Relaxed structures from a DFT study of the Σ7 (21-30) twin boundary in WC-type WC

They can include metastable forms and reference structures, such as a clean host or a free molecule. Learned potentials proposed many of the starting structures, and made any amorphous part.

One form of the boundary (WC), relaxed in r2SCAN:
{"group": "Pmn2_1", "cell": {"a": 2.836, "b": 7.706, "c": 23.12}, "sites": [["C", "2a", 0, 0.0167, 0.6317], ["C", "2a", 0, 0.1036, 0.7547], ["C", "2a", 0, 0.1789, 0.2992], ["C", "2a", 0, 0.2291, 0.4217], ["C", "2a", 0, 0.3011, 0.5458], ["C", "2a", 0, 0.3749, 0.6669], ["C", "2a", 0, 0.5197, 0.3432], ["C", "2a", 0, 0.5891, 0.4656], ["C", "2a", 0, 0.661, 0.5883], ["C", "2a", 0, 0.7383, 0.7043], ["C", "2a", 0, 0.8798, 0.3823], ["C", "2a", 0, 0.9458, 0.5066], ["W", "2a", 0, 0.0559, 0.2039], ["W", "2a", 0, 0.1251, 0.0758], ["W", "2a", 0, 0.1961, 0.9524], ["W", "2a", 0, 0.2694, 0.8326], ["W", "2a", 0, 0.4081, 0.1576], ["W", "2a", 0, 0.4829, 0.0337], ["W", "2a", 0, 0.5563, 0.9114], ["W", "2a", 0, 0.6168, 0.7849], ["W", "2a", 0, 0.7028, 0.2321], ["W", "2a", 0, 0.7708, 0.1139], ["W", "2a", 0, 0.842, 0.991], ["W", "2a", 0, 0.9069, 0.864]]}

One form of the boundary (WC), relaxed in r2SCAN:
{"group": "Pmc2_1", "cell": {"a": 2.836, "b": 7.706, "c": 25.325}, "sites": [["C", "2b", 0.5, 0.0169, 0.8709], ["C", "2b", 0.5, 0.0558, 0.4844], ["C", "2b", 0.5, 0.0748, 0.7577], ["C", "2b", 0.5, 0.1294, 0.5952], ["C", "2b", 0.5, 0.1509, 0.1763], ["C", "2b", 0.5, 0.1836, 0.7097], ["C", "2b", 0.5, 0.2317, 0.0627], ["C", "2b", 0.5, 0.2717, 0.2976], ["C", "2b", 0.5, 0.3, 0.9485], ["C", "2b", 0.5, 0.3419, 0.4105], ["C", "2b", 0.5, 0.3684, 0.8354], ["C", "2b", 0.5, 0.4142, 0.5233], ["C", "2b", 0.5, 0.4837, 0.6388], ["W", "2a", 0, 0.0162, 0.047], ["W", "2a", 0, 0.0552, 0.6564], ["W", "2a", 0, 0.0867, 0.9343], ["W", "2a", 0, 0.1426, 0.2454], ["W", "2a", 0, 0.1557, 0.8197], ["W", "2a", 0, 0.1978, 0.3602], ["W", "2a", 0, 0.2706, 0.4728], ["W", "2a", 0, 0.3026, 0.1268], ["W", "2a", 0, 0.3444, 0.585], ["W", "2a", 0, 0.3711, 0.0115], ["W", "2a", 0, 0.3916, 0.6988], ["W", "2a", 0, 0.4417, 0.8988], ["W", "2a", 0, 0.4796, 0.2896]]}

One form of the boundary (WC), relaxed in r2SCAN:
{"group": "Pmn2_1", "cell": {"a": 2.836, "b": 7.706, "c": 25.629}, "sites": [["C", "2a", 0, 0.0315, 0.8955], ["C", "2a", 0, 0.1704, 0.192], ["C", "2a", 0, 0.2485, 0.0816], ["C", "2a", 0, 0.3189, 0.9695], ["C", "2a", 0, 0.3911, 0.8582], ["C", "2a", 0, 0.5302, 0.1546], ["C", "2a", 0, 0.6051, 0.0433], ["C", "2a", 0, 0.6753, 0.9314], ["C", "2a", 0, 0.7145, 0.2716], ["C", "2a", 0, 0.746, 0.8158], ["C", "2a", 0, 0.8309, 0.2292], ["C", "2a", 0, 0.8901, 0.1173], ["C", "2a", 0, 0.9611, 0.0066], ["W", "2a", 0, 0.0338, 0.6794], ["W", "2a", 0, 0.0911, 0.2733], ["W", "2a", 0, 0.1823, 0.3817], ["W", "2a", 0, 0.2529, 0.4936], ["W", "2a", 0, 0.3227, 0.6052], ["W", "2a", 0, 0.3867, 0.7157], ["W", "2a", 0, 0.4701, 0.3066], ["W", "2a", 0, 0.5382, 0.4195], ["W", "2a", 0, 0.61, 0.5316], ["W", "2a", 0, 0.681, 0.6439], ["W", "2a", 0, 0.828, 0.3476], ["W", "2a", 0, 0.8958, 0.4577], ["W", "2a", 0, 0.9669, 0.5685]]}

The cleaved cell (24 C and 24 W atoms, net moment 0.3 μB), relaxed in r2SCAN with forces of up to 0.11 eV/Å left:
48
Lattice="2.8357 0 0 0 7.7062 0 0 0 36.1201" pbc="T T F"
W 2.127 2.876 7.038
C 0.709 1.45 7.363
W 2.127 5.578 7.93
C 0.709 4.024 8.242
W 2.127 0.687 8.783
C 0.709 6.729 9.107
W 2.127 3.43 9.803
C 0.709 1.769 10.091
W 2.127 6.182 10.73
C 0.709 4.538 11.063
W 2.127 1.214 11.666
C 0.709 7.279 12.001
W 2.127 3.983 12.64
C 0.709 2.321 12.927
W 2.127 6.737 13.605
C 0.709 5.092 13.9
W 2.127 1.763 14.498
C 0.709 0.126 14.904
W 2.127 4.561 15.503
C 0.709 2.89 15.721
C 0.709 5.688 16.584
W 2.127 7.274 16.575
W 2.127 2.29 17.227
C 0.709 0.8 17.751
W 0.709 4.756 18.448
C 2.127 6.332 18.779
W 0.709 2.083 19.549
C 2.127 3.708 19.798
W 0.709 6.995 20.279
C 2.127 0.932 20.696
W 0.709 4.297 21.374
C 2.127 5.947 21.616
W 0.709 1.523 22.311
C 2.127 3.175 22.628
W 0.709 6.496 23.223
C 2.127 0.428 23.564
W 0.709 3.741 24.205
C 2.127 5.396 24.499
W 0.709 0.984 25.155
C 2.127 2.638 25.468
W 0.709 5.936 26.094
C 2.127 7.592 26.412
W 0.709 3.167 27.077
C 2.127 4.832 27.368
W 0.709 0.462 28.007
C 2.127 2.026 28.144
W 0.709 5.508 28.879
C 2.127 6.939 29.082
